Relaxed point defects in GaAlTe3 (Cc)

Each is one defect in a periodic cell, named by the atoms that it adds and removes. Nearby atoms may have rearranged, and its site needn't be the most stable one. Unless it was free, the lattice is the bulk crystal's, which may come from another functional.

One Te vacancy (Al10Ga10Te29, charge +2), relaxed in r2SCAN+rVV10:
49
Lattice="-9.6273 0 6.8053 -8.5228 6.3534 -6.8907 -8.5228 -6.3534 -6.8907" pbc="T T T"
Te -16.838 0.959 -11.127
Ga -18.317 -1.194 -10.327
Te -14.627 1.048 -7.934
Te -21.875 1.079 -7.927
Te -14.596 -3.004 -7.695
Te -17.994 -1.008 -7.678
Te -10.743 -0.962 -7.671
Te -10.973 3.302 -7.651
Al -12.035 -3.153 -6.996
Ga -8.64 -5.296 -6.925
Ga -19.547 1.02 -6.878
Ga -12.282 1.084 -6.917
Al -15.686 3.138 -6.933
Te -23.07 -0.987 -4.523
Te -15.865 -1.017 -4.457
Te -12.157 5.343 -4.385
Te -19.412 -3.283 -4.269
Te -12.335 -3.221 -4.35
Te -19.173 0.952 -4.258
Te -11.915 0.982 -4.269
Te -15.771 3.08 -4.277
Te -8.509 2.969 -4.238
Ga -20.721 -1.082 -3.51
Ga -13.526 -0.967 -3.462
Al -20.431 3.139 -3.483
Al -13.214 3.174 -3.502
Al -16.884 -3.137 -3.437
Al -5.994 3.263 -3.444
Al -10.135 -3.88 -3.214
Ga -5.456 -0.955 -3.215
Te -17.009 1.027 -1.03
Te -9.714 1.021 -0.976
Te -2.483 1.032 -0.982
Te -13.324 3.329 -0.852
Te -9.767 -3.051 -0.781
Te -16.984 -3.035 -0.759
Te -13.096 -0.949 -0.845
Te -16.747 5.36 -0.846
Te -5.867 -0.953 -0.665
Ga -14.624 1.113 -0.162
Al -14.402 -3.123 -0.094
Al -18.045 3.176 -0.088
Ga -7.379 1.186 0.029
Al -10.785 3.163 -0.037
Te -10.908 -1.087 2.388
Te -14.189 1.18 2.5
Te -14.509 -3.28 2.593
Te -7.06 1.024 2.681
Ga -8.556 -1.064 3.392

One Te vacancy (Al10Ga10Te29, charge -2), relaxed in r2SCAN+rVV10:
49
Lattice="-9.6273 0 6.8053 -8.5228 6.3534 -6.8907 -8.5228 -6.3534 -6.8907" pbc="T T T"
Ga -18.39 -0.343 -10.261
Te -21.838 1.059 -7.874
Te -14.587 1.078 -7.879
Te -14.645 -3.057 -7.705
Te -10.77 -1.01 -7.653
Te -18.058 -1.004 -7.629
Te -10.957 3.326 -7.646
Al -12.094 -3.227 -6.958
Ga -12.221 1.089 -6.905
Al -15.713 3.18 -6.911
Ga -19.477 1.086 -6.849
Ga -8.759 -4.985 -6.356
Te -23.063 -1.054 -4.479
Te -15.672 -1.061 -4.458
Te -12.205 5.287 -4.393
Te -12.072 -3.418 -4.329
Te -19.39 -3.286 -4.276
Te -8.629 -1.558 -4.313
Te -11.854 0.974 -4.253
Te -19.177 0.975 -4.208
Te -15.796 3.084 -4.243
Te -8.607 3.532 -4.169
Al -9.404 -4.129 -3.83
Al -16.818 -3.153 -3.485
Ga -13.296 -1.161 -3.505
Ga -20.704 -1.084 -3.496
Al -13.216 3.141 -3.487
Al -20.478 3.16 -3.486
Al -6.076 3.203 -3.469
Ga -6.268 -1.161 -3.442
Te -9.628 -3.275 -1.069
Te -2.374 1.132 -1.053
Te -9.73 1.008 -0.983
Te -16.899 -2.971 -0.876
Te -17.084 1.148 -0.908
Te -13.088 -0.968 -0.833
Te -5.865 -0.989 -0.791
Te -13.35 3.261 -0.826
Te -16.872 5.576 -0.766
Al -14.4 -3.153 -0.091
Ga -14.67 1.064 -0.064
Ga -7.365 1.076 -0.01
Al -10.791 3.163 -0.046
Al -18.029 3.363 0.006
Te -10.864 -1.133 2.342
Te -14.494 -3.305 2.574
Te -14.442 0.969 2.601
Te -7.034 1 2.642
Ga -8.564 -1.025 3.492

One Te vacancy (Al10Ga10Te29, charge +1, atomic moments summing to 0.6 μB), relaxed in r2SCAN+rVV10:
49
Lattice="-9.6273 0 6.8053 -8.5228 6.3534 -6.8907 -8.5228 -6.3534 -6.8907" pbc="T T T"
Te -17.078 1.103 -10.985
Ga -18.211 -1.23 -10.314
Te -21.465 1.124 -8.149
Te -14.601 1.099 -7.921
Te -14.581 -3.034 -7.766
Te -10.942 3.328 -7.655
Te -17.869 -1.09 -7.648
Te -10.711 -0.95 -7.64
Al -12.04 -3.131 -7.033
Al -15.643 3.228 -6.95
Ga -12.257 1.12 -6.919
Ga -8.666 -5.28 -6.804
Ga -19.277 0.987 -6.726
Te -23.077 -0.965 -4.455
Te -12.439 -3.073 -4.444
Te -15.951 -0.976 -4.42
Te -12.042 5.347 -4.431
Te -11.935 1.058 -4.264
Te -8.464 2.926 -4.258
Te -15.766 3.13 -4.279
Te -19.434 -3.287 -4.246
Te -19.169 0.98 -4.123
Ga -6.237 -1.006 -3.574
Ga -20.718 -1.072 -3.469
Ga -13.581 -0.873 -3.491
Al -20.505 3.192 -3.504
Al -5.917 3.177 -3.52
Al -13.224 3.254 -3.486
Al -16.884 -3.158 -3.449
Al -10.788 -4.308 -2.89
Te -16.934 1.035 -1.004
Te -9.685 1.001 -0.951
Te -2.454 1.065 -0.994
Te -5.843 -0.954 -0.851
Te -13.066 -0.926 -0.895
Te -16.873 -3.103 -0.771
Te -13.284 3.362 -0.826
Te -16.745 5.401 -0.806
Te -9.731 -3.098 -0.741
Al -14.267 -3.158 -0.14
Ga -14.565 1.139 -0.068
Al -18.01 3.177 -0.1
Ga -7.305 1.11 -0.017
Al -10.75 3.142 -0.016
Te -10.905 -1.063 2.394
Te -14.482 -3.321 2.492
Te -14.191 1.033 2.554
Te -7.043 1.019 2.661
Ga -8.566 -1.028 3.409

One Te vacancy (Al10Ga10Te29, charge -1, atomic moments summing to 0.6 μB), loosely relaxed in r2SCAN+rVV10:
49
Lattice="-9.6273 0 6.8053 -8.5228 6.3534 -6.8907 -8.5228 -6.3534 -6.8907" pbc="T T T"
Ga -18.35 -0.423 -10.363
Te -21.857 1.055 -7.882
Te -14.587 1.06 -7.858
Te -14.655 -3.046 -7.688
Te -18.053 -0.967 -7.69
Te -10.755 -1.006 -7.659
Te -10.956 3.32 -7.656
Al -12.115 -3.172 -6.913
Ga -19.501 1.081 -6.86
Ga -12.218 1.088 -6.899
Al -15.711 3.163 -6.904
Ga -8.723 -5.052 -6.513
Te -23.063 -1.047 -4.478
Te -8.625 -1.585 -4.365
Te -15.688 -1.043 -4.429
Te -12.203 5.324 -4.432
Te -12.116 -3.386 -4.289
Te -19.382 -3.274 -4.293
Te -19.16 0.974 -4.224
Te -11.839 0.987 -4.25
Te -15.772 3.097 -4.233
Te -8.596 3.498 -4.175
Al -9.476 -4.06 -3.737
Al -16.818 -3.16 -3.493
Ga -20.698 -1.075 -3.504
Ga -13.313 -1.116 -3.474
Al -20.469 3.156 -3.496
Al -13.186 3.165 -3.484
Al -6.052 3.209 -3.45
Ga -6.264 -1.181 -3.445
Te -9.652 -3.256 -1.05
Te -9.729 1.019 -0.987
Te -16.92 -2.978 -0.859
Te -17.056 1.122 -0.894
Te -2.446 1.098 -0.943
Te -13.091 -0.977 -0.808
Te -5.883 -1.002 -0.797
Te -13.344 3.291 -0.822
Te -16.831 5.53 -0.767
Al -14.401 -3.163 -0.068
Al -10.78 3.183 -0.071
Ga -14.639 1.081 -0.05
Ga -7.368 1.073 -0.011
Al -18.038 3.325 -0.006
Te -10.874 -1.117 2.342
Te -14.495 -3.328 2.59
Te -14.436 0.965 2.621
Te -7.03 0.996 2.641
Ga -8.568 -1.023 3.469

One Ga vacancy (Al10Ga9Te30, charge -3), relaxed in r2SCAN+rVV10:
49
Lattice="-9.6273 0 6.8053 -8.5228 6.3534 -6.8907 -8.5228 -6.3534 -6.8907" pbc="T T T"
Te -16.877 0.98 -11.299
Ga -18.242 -0.988 -10.376
Te -14.616 1.117 -7.965
Te -21.942 1.068 -7.841
Te -14.747 -2.972 -7.659
Te -18.067 -0.981 -7.688
Te -10.936 3.285 -7.67
Te -10.812 -1.019 -7.617
Al -12.164 -3.246 -6.959
Ga -19.563 1.084 -6.937
Ga -12.274 1.098 -6.934
Al -15.704 3.2 -6.921
Te -23.037 -1.076 -4.458
Te -15.762 -1.072 -4.459
Te -12.116 5.288 -4.418
Te -12.103 -3.25 -4.264
Te -8.492 -1.054 -4.284
Te -19.195 0.967 -4.276
Te -11.93 1.001 -4.27
Te -15.736 3.047 -4.266
Te -8.475 3.084 -4.256
Te -19.349 -3.287 -4.238
Al -9.519 -3.295 -3.488
Ga -20.685 -1.108 -3.46
Ga -13.409 -1.079 -3.47
Al -20.473 3.164 -3.512
Al -13.199 3.181 -3.465
Al -16.796 -3.164 -3.363
Ga -6.099 -1.055 -3.378
Al -5.953 3.15 -3.4
Te -17.051 0.942 -0.968
Te -9.75 1.061 -0.97
Te -2.623 1.101 -1.039
Te -17.01 -3.228 -0.807
Te -9.732 -3.075 -0.829
Te -13.116 -0.961 -0.831
Te -13.354 3.282 -0.817
Te -16.901 5.408 -0.818
Te -5.841 -0.97 -0.717
Al -14.525 -3.098 -0.138
Al -17.958 3.189 -0.14
Ga -14.682 1.057 0.012
Ga -7.377 1.104 0.01
Al -10.811 3.192 -0.003
Te -10.831 -1.122 2.377
Te -14.479 -3.245 2.55
Te -7.049 0.977 2.646
Te -14.174 1.005 2.671
Ga -8.519 -1.115 3.521

One Ga vacancy (Al10Ga9Te30, charge -2, atomic moments summing to 0.6 μB), loosely relaxed in r2SCAN+rVV10:
49
Lattice="-9.6273 0 6.8053 -8.5228 6.3534 -6.8907 -8.5228 -6.3534 -6.8907" pbc="T T T"
Te -17.038 0.992 -11.426
Ga -18.298 -0.987 -10.36
Te -21.899 1.069 -7.85
Te -14.633 1.066 -7.949
Te -14.604 -3.06 -7.68
Te -18.019 -0.982 -7.688
Te -10.933 3.237 -7.667
Te -10.767 -1.014 -7.638
Al -12.057 -3.211 -6.854
Ga -19.524 1.081 -6.924
Ga -12.283 1.061 -6.936
Al -15.665 3.167 -6.901
Te -23.067 -1.053 -4.477
Te -15.779 -1.051 -4.503
Te -12.179 5.271 -4.37
Te -8.552 -1.066 -4.327
Te -19.204 0.968 -4.261
Te -11.952 0.994 -4.27
Te -15.777 3.038 -4.258
Te -8.51 3.106 -4.264
Te -19.367 -3.293 -4.245
Te -12.151 -3.242 -4.196
Al -9.559 -3.281 -3.463
Ga -20.704 -1.106 -3.491
Ga -13.457 -1.049 -3.462
Al -20.505 3.16 -3.516
Al -5.988 3.17 -3.45
Al -16.806 -3.132 -3.38
Ga -6.17 -1.099 -3.42
Al -13.245 3.153 -3.449
Te -16.984 0.968 -0.953
Te -9.724 1.088 -0.989
Te -16.983 -3.134 -0.825
Te -9.687 -3.071 -0.801
Te -13.07 -0.962 -0.824
Te -5.843 -0.984 -0.764
Te -2.304 1.077 -0.787
Te -13.344 3.296 -0.791
Te -16.898 5.445 -0.846
Al -14.504 -3.109 -0.135
Al -17.942 3.216 -0.142
Ga -14.608 1.062 -0.047
Ga -7.366 1.084 0.009
Al -10.788 3.206 -0.004
Te -10.883 -1.105 2.392
Te -14.519 -3.282 2.55
Te -14.291 0.986 2.624
Te -7.077 0.99 2.644
Ga -8.55 -1.107 3.488

One Al vacancy (Al9Ga10Te30, charge -3), loosely relaxed in r2SCAN+rVV10:
49
Lattice="-9.6273 0 6.8053 -8.5228 6.3534 -6.8907 -8.5228 -6.3534 -6.8907" pbc="T T T"
Te -17.021 1.08 -11.082
Ga -18.265 -1.063 -10.413
Te -14.578 1.089 -7.854
Te -21.835 1.051 -7.827
Te -14.601 -3.061 -7.683
Te -18.028 -0.992 -7.724
Te -10.934 3.278 -7.651
Te -10.726 -1.01 -7.603
Ga -19.398 1.241 -6.956
Al -15.749 3.224 -6.971
Ga -12.234 1.06 -6.858
Al -12.073 -3.181 -6.782
Ga -8.681 -5.318 -6.747
Te -23.117 -1.008 -4.42
Te -15.888 -1.043 -4.414
Te -12.166 5.266 -4.409
Te -19.424 -3.266 -4.271
Te -19.232 0.977 -4.264
Te -15.791 3.094 -4.297
Te -12.054 -3.235 -4.216
Te -8.673 -1.287 -4.184
Te -11.977 0.966 -4.206
Te -8.508 2.99 -4.244
Ga -13.476 -1.195 -3.56
Ga -6.342 -0.975 -3.462
Al -20.509 3.154 -3.512
Al -13.249 3.158 -3.488
Al -16.88 -3.189 -3.436
Ga -20.741 -1.053 -3.447
Al -5.978 3.167 -3.448
Te -9.601 -3.103 -1.1
Te -16.955 1.04 -1.06
Te -9.722 1.035 -0.955
Te -2.459 1.117 -1.01
Te -13.127 -1.02 -0.87
Te -16.975 -3.097 -0.78
Te -5.829 -0.965 -0.787
Te -13.317 3.269 -0.818
Te -16.758 5.363 -0.839
Ga -14.602 1.043 -0.061
Al -18.008 3.159 -0.08
Al -14.411 -3.185 -0.025
Ga -7.34 1.068 -0.009
Al -10.751 3.201 -0.038
Te -10.906 -1.081 2.417
Te -14.527 -3.206 2.62
Te -14.292 1.012 2.584
Te -7.023 1.007 2.659
Ga -8.547 -1.064 3.406

One Al vacancy (Al9Ga10Te30, charge -2, atomic moments summing to 0.6 μB), relaxed in r2SCAN+rVV10:
49
Lattice="-9.6273 0 6.8053 -8.5228 6.3534 -6.8907 -8.5228 -6.3534 -6.8907" pbc="T T T"
Te -16.869 1.201 -11.079
Ga -18.307 -0.897 -10.36
Te -21.853 1.03 -7.835
Te -14.582 1.07 -7.844
Te -14.605 -3.064 -7.686
Te -18.025 -0.996 -7.693
Te -10.759 -1.016 -7.647
Te -10.95 3.296 -7.643
Ga -12.233 1.065 -6.869
Ga -19.452 1.168 -6.896
Al -15.76 3.183 -6.934
Ga -8.653 -5.262 -6.773
Al -12.084 -3.183 -6.794
Te -23.116 -1.03 -4.456
Te -15.883 -1.001 -4.403
Te -12.177 5.318 -4.409
Te -19.435 -3.275 -4.283
Te -8.639 -1.522 -4.29
Te -15.761 3.101 -4.267
Te -12.089 -3.251 -4.229
Te -19.225 0.99 -4.234
Te -11.936 0.957 -4.22
Te -8.553 3.124 -4.219
Ga -13.47 -1.18 -3.564
Al -16.879 -3.17 -3.483
Ga -6.296 -1.062 -3.471
Ga -20.746 -1.049 -3.479
Al -20.488 3.184 -3.497
Al -13.207 3.166 -3.489
Al -6.009 3.175 -3.442
Te -9.638 -3.204 -1.005
Te -9.72 0.995 -0.952
Te -16.993 1.05 -1.001
Te -2.459 1.091 -0.965
Te -13.116 -1.01 -0.876
Te -16.946 -3.078 -0.828
Te -5.866 -0.993 -0.799
Te -13.318 3.262 -0.824
Te -16.764 5.389 -0.839
Ga -14.614 1.038 -0.064
Al -18.03 3.197 -0.065
Al -10.76 3.171 -0.054
Al -14.392 -3.182 -0.05
Ga -7.339 1.068 -0.009
Te -10.888 -1.074 2.389
Te -14.501 -3.253 2.605
Te -14.345 0.992 2.595
Te -7.01 1.021 2.653
Ga -8.539 -1.042 3.4

One interstitial Te atom (Al10Ga10Te31, charge -2), loosely relaxed in r2SCAN+rVV10:
51
Lattice="-9.6273 0 6.8053 -8.5228 6.3534 -6.8907 -8.5228 -6.3534 -6.8907" pbc="T T T"
Ga -19.066 0.079 -10.032
Te -14.557 1.084 -7.953
Te -21.774 1.042 -7.854
Te -14.628 -3.056 -7.802
Te -18.12 -0.998 -7.637
Te -10.709 -0.973 -7.624
Te -10.867 3.335 -7.535
Al -12.089 -3.131 -6.951
Al -15.622 3.199 -6.955
Ga -12.214 1.123 -6.902
Ga -19.459 1.072 -6.724
Al -8.343 3.243 -6.562
Te -15.776 -0.991 -4.661
Te -7.716 -4.865 -4.612
Te -12.43 5.205 -4.501
Te -8.577 -1.361 -4.356
Te -23.017 -1.172 -4.448
Te -12.213 -3.242 -4.321
Te -15.83 3.029 -4.33
Te -8.37 4.988 -4.332
Te -19.384 -3.321 -4.22
Te -11.967 0.982 -4.234
Te -8.482 1.965 -4.173
Te -19.173 0.986 -4.114
Al -16.794 -3.114 -3.658
Al -6.129 3.017 -3.563
Ga -20.677 -1.118 -3.467
Ga -13.494 -1.052 -3.548
Ga -6.168 -1.136 -3.511
Al -9.715 -3.732 -3.4
Al -13.308 3.126 -3.432
Al -20.337 3.249 -3.377
Te -16.9 1.256 -1.153
Te -16.825 -2.908 -1.038
Te -16.737 5.416 -0.964
Te -13.109 -0.98 -0.912
Te -5.831 -0.966 -0.858
Te -2.456 1.059 -0.884
Te -9.659 -3.133 -0.805
Te -9.769 0.981 -0.827
Te -13.336 3.256 -0.783
Ga -18.137 -5.117 -0.279
Al -14.335 -3.167 -0.08
Ga -14.63 1.036 -0.042
Ga -7.326 1.105 -0.049
Al -10.805 3.183 0.017
Te -10.835 -1.041 2.39
Te -14.292 -3.255 2.598
Te -14.219 0.891 2.576
Te -6.952 1.044 2.582
Ga -8.46 -1.032 3.317

One interstitial Te atom (Al10Ga10Te31, charge -1, atomic moments summing to 0.6 μB), loosely relaxed in r2SCAN+rVV10:
51
Lattice="-9.6273 0 6.8053 -8.5228 6.3534 -6.8907 -8.5228 -6.3534 -6.8907" pbc="T T T"
Ga -18.929 -0.127 -10.094
Te -21.827 1.042 -7.854
Te -14.58 1.083 -7.937
Te -14.62 -3.06 -7.792
Te -10.726 -0.98 -7.639
Te -18.064 -0.914 -7.595
Te -10.879 3.305 -7.532
Al -12.073 -3.154 -6.954
Al -15.632 3.208 -6.954
Ga -12.237 1.099 -6.897
Ga -19.513 1.112 -6.765
Al -8.333 3.12 -6.677
Te -15.771 -1.041 -4.618
Te -23.028 -1.152 -4.454
Te -8.436 -1.167 -4.519
Te -12.454 5.246 -4.527
Te -8.017 -4.903 -4.416
Te -19.4 -3.295 -4.256
Te -12.179 -3.288 -4.288
Te -15.819 3.026 -4.327
Te -8.369 4.818 -4.321
Te -11.965 0.956 -4.236
Te -8.438 1.927 -4.235
Te -19.182 1.009 -4.146
Al -16.832 -3.142 -3.608
Al -6.065 3.006 -3.555
Ga -20.681 -1.096 -3.489
Ga -13.487 -1.086 -3.507
Ga -6.067 -1.103 -3.489
Al -13.288 3.125 -3.458
Al -9.679 -3.194 -3.432
Al -20.394 3.224 -3.382
Te -16.839 1.157 -1.218
Te -16.874 -2.966 -0.977
Te -13.076 -1.009 -0.881
Te -9.762 1.031 -0.859
Te -2.445 1.052 -0.928
Te -16.739 5.366 -0.907
Te -9.679 -3.059 -0.795
Te -5.833 -0.956 -0.844
Te -13.324 3.286 -0.813
Ga -18.165 -5.176 -0.198
Al -14.366 -3.167 -0.068
Ga -14.575 1.041 -0.065
Ga -7.338 1.114 -0.03
Al -10.786 3.235 -0.018
Te -10.858 -1.047 2.433
Te -14.373 -3.301 2.606
Te -14.146 0.914 2.563
Te -6.998 1.032 2.606
Ga -8.478 -1.062 3.363

One interstitial Ga atom (Al10Ga11Te30, charge +3), relaxed in r2SCAN+rVV10:
51
Lattice="-9.6273 0 6.8053 -8.5228 6.3534 -6.8907 -8.5228 -6.3534 -6.8907" pbc="T T T"
Te -16.862 0.976 -11.067
Ga -18.384 -1.095 -10.347
Te -21.846 1.041 -7.968
Te -14.671 1.007 -7.802
Te -14.645 -3.069 -7.654
Te -17.973 -1.021 -7.699
Te -10.791 -1.002 -7.585
Te -11.012 3.28 -7.618
Al -12.102 -3.2 -6.862
Ga -19.419 1.025 -6.88
Al -15.727 3.172 -6.926
Ga -8.733 -5.17 -6.779
Ga -23.006 -1.02 -6.803
Ga -12.309 1.077 -6.837
Al -8.501 3.036 -6.82
Te -15.867 -1.069 -4.439
Te -8.606 -1.051 -4.374
Te -12.227 5.361 -4.403
Te -15.837 3.018 -4.268
Te -19.469 -3.342 -4.216
Te -12.207 -3.278 -4.199
Te -23.135 -0.991 -4.188
Te -19.203 0.989 -4.245
Te -11.973 0.999 -4.178
Te -8.586 3.015 -4.185
Al -13.29 3.205 -3.577
Al -16.892 -3.2 -3.464
Ga -13.512 -1.065 -3.458
Al -20.524 3.165 -3.466
Al -9.657 -3.187 -3.436
Ga -20.596 -1.096 -3.416
Ga -6.257 -1.113 -3.396
Al -6.069 3.031 -3.393
Te -17.031 1.005 -1.102
Te -9.784 1.014 -0.959
Te -2.522 1.03 -0.944
Te -16.975 5.331 -0.897
Te -17.001 -3.057 -0.806
Te -9.777 -3.065 -0.782
Te -13.148 -1.047 -0.798
Te -5.876 -1.01 -0.767
Te -13.293 3.119 -0.829
Al -14.502 -3.17 0.039
Ga -14.768 0.902 0.028
Ga -7.403 1.05 -0.031
Al -10.697 3.177 0.047
Te -10.976 -1.036 2.477
Te -14.316 0.937 2.628
Te -7.053 0.992 2.626
Te -14.557 -3.336 2.665
Ga -8.55 -1.088 3.23

One interstitial Ga atom (Al10Ga11Te30, charge +1), relaxed in r2SCAN+rVV10:
51
Lattice="-9.6273 0 6.8053 -8.5228 6.3534 -6.8907 -8.5228 -6.3534 -6.8907" pbc="T T T"
Te -16.805 0.995 -10.999
Ga -18.333 -1.08 -10.333
Te -14.553 1.029 -7.941
Te -21.89 1.067 -7.949
Te -14.606 -3.053 -7.706
Te -18.002 -0.981 -7.696
Te -10.72 -0.97 -7.73
Te -10.944 3.316 -7.665
Ga -19.536 1.08 -6.965
Al -15.64 3.138 -6.974
Al -12.074 -3.079 -6.899
Ga -12.229 1.087 -6.904
Ga -8.527 -5.237 -6.737
Te -23.136 -1.045 -4.557
Te -19.383 -3.046 -4.38
Te -15.791 -1.084 -4.432
Te -8.553 -1.049 -4.449
Te -12.179 5.292 -4.398
Te -12.155 -3.273 -4.255
Te -19.207 1.042 -4.307
Te -11.86 0.964 -4.267
Te -15.704 2.917 -4.324
Te -8.52 3.068 -4.242
Al -16.824 -3.248 -3.483
Al -9.608 -3.162 -3.458
Ga -13.424 -1.053 -3.494
Ga -6.191 -1.067 -3.481
Ga -20.812 -0.916 -3.542
Al -13.176 3.115 -3.499
Al -20.512 3.182 -3.5
Al -5.97 3.164 -3.466
Te -16.987 1.054 -1.06
Te -9.74 1.037 -1.02
Te -13.36 3.294 -0.863
Te -16.752 5.377 -0.892
Te -9.682 -3.076 -0.806
Te -16.96 -3.018 -0.835
Te -13.118 -0.969 -0.842
Te -5.866 -0.996 -0.835
Te -2.52 0.967 -0.632
Al -14.396 -3.154 -0.075
Ga -14.63 1.081 -0.072
Ga -7.365 1.073 -0.07
Al -18.019 3.183 -0.084
Al -10.81 3.189 -0.149
Te -10.793 -1.133 2.294
Te -14.511 -3.274 2.576
Te -14.281 0.988 2.581
Te -6.963 0.955 2.563
Ga -8.371 -1.206 3.316
Ga -10.297 0.976 4.069

One interstitial Ga atom (Al10Ga11Te30, charge +2, atomic moments summing to 0.6 μB), relaxed in r2SCAN+rVV10:
51
Lattice="-9.6273 0 6.8053 -8.5228 6.3534 -6.8907 -8.5228 -6.3534 -6.8907" pbc="T T T"
Te -16.881 0.978 -11.079
Te -13.558 -0.991 -10.843
Ga -18.389 -1.095 -10.341
Te -14.689 1.021 -7.803
Te -18.016 -1.006 -7.694
Te -14.668 -3.084 -7.642
Te -10.772 -1.006 -7.595
Te -11.016 3.266 -7.618
Al -12.11 -3.184 -6.891
Ga -19.46 1.072 -6.904
Ga -12.315 1.054 -6.858
Al -15.714 3.181 -6.894
Ga -8.741 -5.194 -6.801
Ga -22.868 -0.937 -6.755
Al -8.494 3.068 -6.815
Te -15.87 -1.077 -4.434
Te -8.583 -1.057 -4.393
Te -12.24 5.338 -4.39
Te -19.233 0.968 -4.266
Te -19.467 -3.343 -4.246
Te -12.194 -3.272 -4.236
Te -11.974 0.972 -4.209
Te -15.834 3.015 -4.238
Te -8.599 3.013 -4.178
Al -13.278 3.165 -3.556
Al -16.902 -3.212 -3.468
Ga -13.513 -1.079 -3.457
Al -20.524 3.15 -3.466
Al -9.652 -3.177 -3.438
Ga -20.635 -1.115 -3.417
Ga -6.243 -1.118 -3.391
Al -6.074 3.025 -3.377
Te -13.285 -5.14 -1.187
Te -17.047 1.016 -1.08
Te -9.756 1.005 -0.963
Te -2.536 1.034 -0.955
Te -13.283 3.043 -0.857
Te -16.962 5.342 -0.853
Te -17.009 -3.065 -0.813
Te -9.746 -3.047 -0.785
Te -13.142 -1.033 -0.802
Te -5.859 -1.017 -0.758
Al -14.49 -3.139 0.009
Ga -14.749 0.91 -0.004
Ga -7.39 1.034 0.001
Al -10.721 3.155 0.012
Te -10.964 -1.067 2.46
Te -14.552 -3.337 2.641
Te -14.326 0.934 2.617
Te -7.073 0.963 2.66
Ga -8.568 -1.108 3.315

One interstitial Al atom (Al11Ga10Te30, charge +3), relaxed in r2SCAN+rVV10:
51
Lattice="-9.6273 0 6.8053 -8.5228 6.3534 -6.8907 -8.5228 -6.3534 -6.8907" pbc="T T T"
Te -16.823 0.955 -11.058
Ga -18.342 -1.117 -10.339
Te -21.811 1.02 -7.944
Te -14.643 0.991 -7.81
Te -14.605 -3.102 -7.662
Te -17.926 -1.037 -7.693
Te -10.752 -1.027 -7.586
Te -10.979 3.253 -7.617
Al -12.062 -3.228 -6.869
Ga -19.374 1.003 -6.865
Al -15.686 3.154 -6.922
Ga -8.7 -5.184 -6.768
Al -22.967 -1.052 -6.808
Ga -12.279 1.049 -6.845
Al -8.466 3.017 -6.813
Te -15.826 -1.098 -4.445
Te -8.563 -1.071 -4.371
Te -12.181 5.339 -4.406
Te -15.794 2.992 -4.264
Te -19.426 -3.382 -4.225
Te -12.161 -3.307 -4.21
Te -23.082 -1.034 -4.198
Te -19.152 0.96 -4.233
Te -11.935 0.972 -4.187
Te -8.551 2.987 -4.181
Al -13.244 3.182 -3.579
Al -16.853 -3.23 -3.47
Ga -13.469 -1.096 -3.471
Al -20.48 3.136 -3.463
Al -9.616 -3.206 -3.432
Ga -20.538 -1.133 -3.415
Ga -6.215 -1.146 -3.392
Al -6.029 2.994 -3.4
Te -17.006 0.984 -1.101
Te -9.745 0.991 -0.964
Te -2.476 1.008 -0.957
Te -16.934 5.314 -0.885
Te -16.96 -3.082 -0.81
Te -9.739 -3.088 -0.777
Te -13.113 -1.064 -0.807
Te -5.833 -1.027 -0.764
Te -13.256 3.09 -0.83
Al -14.464 -3.185 0.042
Ga -14.743 0.867 0.024
Ga -7.366 1.025 -0.03
Al -10.657 3.156 0.039
Te -10.934 -1.065 2.474
Te -14.277 0.9 2.624
Te -7.016 0.962 2.629
Te -14.513 -3.365 2.667
Ga -8.511 -1.117 3.233

One interstitial Al atom (Al11Ga10Te30, charge +2, atomic moments summing to 0.5 μB), relaxed in r2SCAN+rVV10:
51
Lattice="-9.6273 0 6.8053 -8.5228 6.3534 -6.8907 -8.5228 -6.3534 -6.8907" pbc="T T T"
Te -16.828 0.965 -11.065
Ga -18.338 -1.116 -10.334
Te -21.838 1.08 -8.023
Te -14.649 0.996 -7.795
Te -14.607 -3.088 -7.67
Te -17.951 -1.028 -7.698
Te -10.786 -1.039 -7.555
Te -10.977 3.247 -7.61
Ga -19.401 1.067 -6.898
Al -15.698 3.164 -6.924
Ga -8.679 -5.19 -6.78
Al -12.079 -3.23 -6.842
Al -22.875 -1.011 -6.797
Ga -12.288 1.044 -6.822
Al -8.46 3.015 -6.802
Te -8.521 -1.075 -4.454
Te -15.823 -1.114 -4.441
Te -12.17 5.32 -4.428
Te -15.791 2.994 -4.264
Te -19.421 -3.383 -4.245
Te -12.161 -3.317 -4.182
Te -23.109 -1.05 -4.181
Te -19.183 0.927 -4.245
Te -11.935 0.962 -4.168
Te -8.557 2.975 -4.166
Al -13.241 3.172 -3.574
Al -16.858 -3.247 -3.472
Al -9.603 -3.174 -3.455
Al -20.472 3.099 -3.454
Ga -20.566 -1.146 -3.393
Ga -13.472 -1.106 -3.44
Ga -6.208 -1.147 -3.397
Al -6.029 2.981 -3.399
Te -17.009 1 -1.123
Te -2.467 1.02 -0.951
Te -9.76 0.976 -0.94
Te -16.968 -3.069 -0.819
Te -9.719 -3.013 -0.821
Te -13.103 -1.096 -0.783
Te -5.856 -1.019 -0.765
Te -13.254 3.088 -0.844
Te -16.887 5.306 -0.845
Al -14.468 -3.192 0.032
Ga -14.724 0.866 -0.011
Ga -7.376 1.046 -0.005
Al -10.661 3.163 0.022
Te -10.932 -1.099 2.481
Te -14.279 0.892 2.609
Te -14.506 -3.374 2.663
Te -7.014 0.942 2.657
Ga -8.516 -1.126 3.281
